Relaxed structures from a DFT study of AlMe2Cl adsorbed on bare monoclinic ZrO2(001)

They can include metastable forms and reference structures, such as a clean host or a free molecule. Learned potentials proposed many of the starting structures, and made any amorphous part.

A slab (1 Al, 2 C, 1 Cl, 6 H, 64 O and 32 Zr atoms), relaxed in r2SCAN+rVV10 with the first 24 atoms held:
106
Lattice="10.2553 0 0 0 10.4642 0 0 0 31" pbc="T T F"
O 4.068 3.734 5
O 9.196 3.734 5
O 4.068 8.966 5
O 9.196 8.966 5
O 1.314 1.067 5.239
O 6.441 1.067 5.239
O 1.314 6.299 5.239
O 6.441 6.299 5.239
Zr 2.827 5.001 5.897
Zr 7.954 5.001 5.897
Zr 2.827 10.233 5.897
Zr 7.954 10.233 5.897
Zr 0.121 2.426 6.085
Zr 5.249 2.426 6.085
Zr 0.121 7.658 6.085
Zr 5.249 7.658 6.085
O 1.55 3.726 6.686
O 6.678 3.726 6.686
O 1.55 8.959 6.686
O 6.678 8.959 6.686
O 3.697 1.302 6.989
O 8.825 1.302 6.989
O 3.697 6.534 6.989
O 8.825 6.534 6.989
O 3.957 3.988 7.608
O 9.091 3.993 7.579
O 3.955 9.23 7.613
O 9.082 9.214 7.605
O 0.932 1.577 7.958
O 6.054 1.58 7.981
O 0.928 6.818 7.979
O 6.053 6.812 7.985
Zr 2.501 2.825 8.5
Zr 7.641 2.824 8.482
Zr 2.496 8.067 8.503
Zr 7.618 8.071 8.504
Zr 4.8 0.242 8.822
Zr 9.958 0.216 8.801
Zr 4.812 5.453 8.824
Zr 9.938 5.457 8.809
O 6.347 4.147 9.35
O 1.257 4.199 9.319
O 6.352 9.425 9.345
O 1.239 9.393 9.352
O 3.255 1.302 9.717
O 8.409 1.302 9.718
O 8.376 6.543 9.741
O 3.257 6.548 9.755
O 8.773 3.881 10.136
O 3.653 3.893 10.229
O 3.615 9.112 10.238
O 8.719 9.1 10.228
O 0.566 1.038 10.597
O 5.65 1.064 10.709
O 0.485 6.253 10.686
O 5.623 6.252 10.681
Zr 7.237 4.976 11.129
Zr 7.204 10.212 11.149
Zr 2.102 4.994 11.152
Zr 2.108 10.262 11.159
Zr 9.593 2.416 11.416
Zr 4.478 2.497 11.543
Zr 4.356 7.608 11.493
Zr 9.464 7.593 11.508
O 0.946 3.574 11.939
O 5.891 8.892 12.008
O 0.688 9.008 12.021
O 6.027 3.714 12.13
O 3.002 1.318 12.349
O 8.067 1.272 12.339
O 7.962 6.439 12.401
O 2.789 6.561 12.411
O 8.533 3.852 12.716
O 3.215 4.053 12.922
O 8.251 9.149 12.931
O 3.119 9.211 12.919
O 0.257 1.532 13.259
O 5.204 6.747 13.39
O 0.042 6.814 13.356
O 5.324 1.711 13.501
Zr 7.112 2.645 13.816
Zr 1.464 8.166 13.844
Zr 1.748 2.807 13.893
Zr 6.676 8.075 13.879
Zr 4.057 0.241 14.038
Zr 9.287 0.16 13.989
Zr 9.095 5.311 14.062
Zr 3.704 5.706 14.187
O 0.403 4.167 14.586
O 5.526 9.404 14.742
O 2.646 1.21 14.921
O 0.348 9.416 14.855
O 8.048 1.307 14.973
O 7.306 4.306 14.962
O 2.552 6.983 15.03
O 7.855 6.832 15.061
Cl 3.395 3.889 15.867
Al 7.059 5.637 16.201
H 4.496 6.875 16.159
C 5.309 6.394 16.715
H 5.71 7.258 17.27
H 9.266 4.968 17.362
H 4.824 5.759 17.459
C 8.249 5.218 17.69
H 7.901 4.35 18.259
H 8.347 6.047 18.396

A slab (1 Al, 2 C, 1 Cl, 6 H, 64 O and 32 Zr atoms), relaxed in r2SCAN+rVV10 with the first 24 atoms held:
106
Lattice="10.2553 0 0 0 10.4642 0 0 0 31" pbc="T T F"
O 4.068 3.734 5
O 9.196 3.734 5
O 4.068 8.966 5
O 9.196 8.966 5
O 1.314 1.067 5.239
O 6.441 1.067 5.239
O 1.314 6.299 5.239
O 6.441 6.299 5.239
Zr 2.827 5.001 5.897
Zr 7.954 5.001 5.897
Zr 2.827 10.233 5.897
Zr 7.954 10.233 5.897
Zr 0.121 2.426 6.085
Zr 5.249 2.426 6.085
Zr 0.121 7.658 6.085
Zr 5.249 7.658 6.085
O 1.55 3.726 6.686
O 6.678 3.726 6.686
O 1.55 8.959 6.686
O 6.678 8.959 6.686
O 3.697 1.302 6.989
O 8.825 1.302 6.989
O 3.697 6.534 6.989
O 8.825 6.534 6.989
O 3.964 3.997 7.566
O 9.084 3.985 7.619
O 3.959 9.211 7.601
O 9.079 9.231 7.619
O 0.924 1.58 7.977
O 6.063 1.58 7.959
O 0.927 6.809 7.992
O 6.051 6.826 7.974
Zr 2.512 2.826 8.467
Zr 7.626 2.828 8.509
Zr 2.497 8.07 8.507
Zr 7.62 8.068 8.505
Zr 4.841 0.207 8.801
Zr 9.926 0.247 8.823
Zr 9.946 5.449 8.832
Zr 4.797 5.467 8.8
O 6.393 4.226 9.299
O 1.229 9.43 9.327
O 1.212 4.133 9.362
O 6.379 9.4 9.354
O 3.287 1.306 9.704
O 8.387 1.311 9.74
O 3.237 6.536 9.758
O 8.384 6.547 9.752
O 3.639 3.883 10.097
O 3.605 9.094 10.218
O 8.77 3.891 10.265
O 8.744 9.117 10.256
O 5.697 1.041 10.595
O 0.524 1.062 10.704
O 0.484 6.235 10.697
O 5.621 6.274 10.662
Zr 2.109 4.951 11.146
Zr 7.223 5.03 11.123
Zr 2.084 10.2 11.136
Zr 7.238 10.27 11.185
Zr 4.417 2.411 11.368
Zr 4.336 7.581 11.541
Zr 9.511 7.626 11.489
Zr 9.598 2.459 11.563
O 6.048 3.594 11.876
O 0.792 8.871 11.973
O 5.835 9.007 12.028
O 0.871 3.706 12.159
O 2.953 1.248 12.311
O 8.121 1.302 12.407
O 2.784 6.442 12.428
O 7.922 6.586 12.402
O 3.408 3.866 12.659
O 3.151 9.134 12.893
O 8.293 4.058 13
O 8.272 9.246 12.979
O 5.354 1.537 13.218
O 5.17 6.825 13.345
O 0.079 6.746 13.422
O 0.21 1.65 13.488
Zr 2.044 2.643 13.812
Zr 6.687 2.924 13.788
Zr 6.617 8.116 13.839
Zr 1.606 8.046 13.882
Zr 4.19 0.109 13.959
Zr 9.227 0.26 14.114
Zr 8.845 5.707 14.135
Zr 3.773 5.378 14.188
O 5.552 4.255 14.624
O 0.374 9.422 14.687
O 5.613 9.476 14.839
O 2.943 1.209 14.945
O 7.847 1.606 15.043
O 2.353 4.173 14.962
O 2.806 6.989 15.008
O 7.733 6.952 15.06
Cl 9.449 4.159 16.09
H 0.612 0.916 16.353
Al 8.438 2.067 16.661
C 10.006 0.939 17.029
H 9.78 10.363 17.282
H 6.345 3.247 17.506
C 7.064 2.546 17.939
H 0.147 1.385 17.951
H 6.499 1.668 18.266
H 7.474 3.02 18.834

A slab (64 O and 32 Zr atoms), relaxed in r2SCAN+rVV10 with the first 24 atoms held:
96
Lattice="10.2553 0 0 0 10.4642 0 0 0 27" pbc="T T F"
O 4.068 3.734 5
O 9.196 3.734 5
O 4.068 8.966 5
O 9.196 8.966 5
O 1.314 1.067 5.239
O 6.441 1.067 5.239
O 1.314 6.299 5.239
O 6.441 6.299 5.239
Zr 2.827 5.001 5.897
Zr 7.954 5.001 5.897
Zr 2.827 10.233 5.897
Zr 7.954 10.233 5.897
Zr 0.121 2.426 6.085
Zr 5.249 2.426 6.085
Zr 0.121 7.658 6.085
Zr 5.249 7.658 6.085
O 1.55 3.726 6.686
O 6.678 3.726 6.686
O 1.55 8.959 6.686
O 6.678 8.959 6.686
O 3.697 1.302 6.989
O 8.825 1.302 6.989
O 3.697 6.534 6.989
O 8.825 6.534 6.989
O 3.962 3.995 7.567
O 9.081 3.986 7.631
O 3.956 9.211 7.604
O 9.078 9.231 7.619
O 0.93 1.575 7.97
O 6.068 1.574 7.954
O 0.928 6.808 7.987
O 6.055 6.819 7.97
Zr 2.511 2.824 8.474
Zr 7.627 2.82 8.509
Zr 2.493 8.073 8.511
Zr 7.618 8.067 8.504
Zr 4.841 0.209 8.803
Zr 9.928 0.249 8.821
Zr 4.788 5.471 8.792
Zr 9.947 5.456 8.837
O 6.379 4.213 9.308
O 1.22 9.418 9.342
O 1.216 4.14 9.359
O 6.366 9.384 9.368
O 3.293 1.305 9.704
O 8.401 1.321 9.725
O 3.239 6.536 9.75
O 8.39 6.561 9.75
O 3.653 3.883 10.107
O 3.6 9.09 10.227
O 8.762 3.908 10.301
O 8.741 9.131 10.258
O 5.707 1.045 10.588
O 0.545 1.079 10.685
O 0.503 6.263 10.688
O 5.62 6.28 10.657
Zr 2.124 4.956 11.145
Zr 7.182 5.012 11.109
Zr 2.095 10.214 11.138
Zr 7.216 10.249 11.197
Zr 4.452 2.424 11.391
Zr 9.538 7.655 11.475
Zr 9.617 2.453 11.561
Zr 4.324 7.576 11.556
O 6.099 3.58 11.934
O 0.77 8.924 12.003
O 0.876 3.724 12.139
O 5.805 9.004 12.066
O 2.973 1.255 12.304
O 8.136 1.277 12.362
O 2.802 6.433 12.421
O 7.955 6.545 12.395
O 3.421 3.863 12.672
O 3.132 9.146 12.903
O 8.226 9.212 12.987
O 5.384 1.497 13.212
O 8.354 3.987 13.177
O 0.099 6.791 13.408
O 5.175 6.795 13.355
O 0.207 1.681 13.475
Zr 2.032 2.637 13.796
Zr 6.715 2.844 13.908
Zr 1.568 8.129 13.936
Zr 6.588 8.112 13.879
Zr 4.188 0.11 13.967
Zr 8.845 5.743 14.041
Zr 9.146 0.311 14.092
Zr 3.753 5.371 14.207
O 5.49 4.193 14.672
O 0.342 9.472 14.762
O 2.958 1.237 14.942
O 2.221 4.219 14.912
O 5.56 9.431 14.876
O 7.867 1.525 15.003
O 2.782 7.007 15.002
O 7.713 6.874 15.07

The free adsorbate (1 Al, 2 C, 1 Cl and 6 H atoms), relaxed in r2SCAN+rVV10:
10
pbc="F F F"
Al 0.167 0.464 -0.306
C -1.602 0.531 0.48
H -1.925 -0.426 0.891
H -2.347 0.858 -0.25
H -1.629 1.267 1.29
C 1.427 -1.003 -0.208
H 2.246 -0.753 0.474
H 1.888 -1.199 -1.179
H 0.973 -1.929 0.15
Cl 0.801 2.191 -1.342
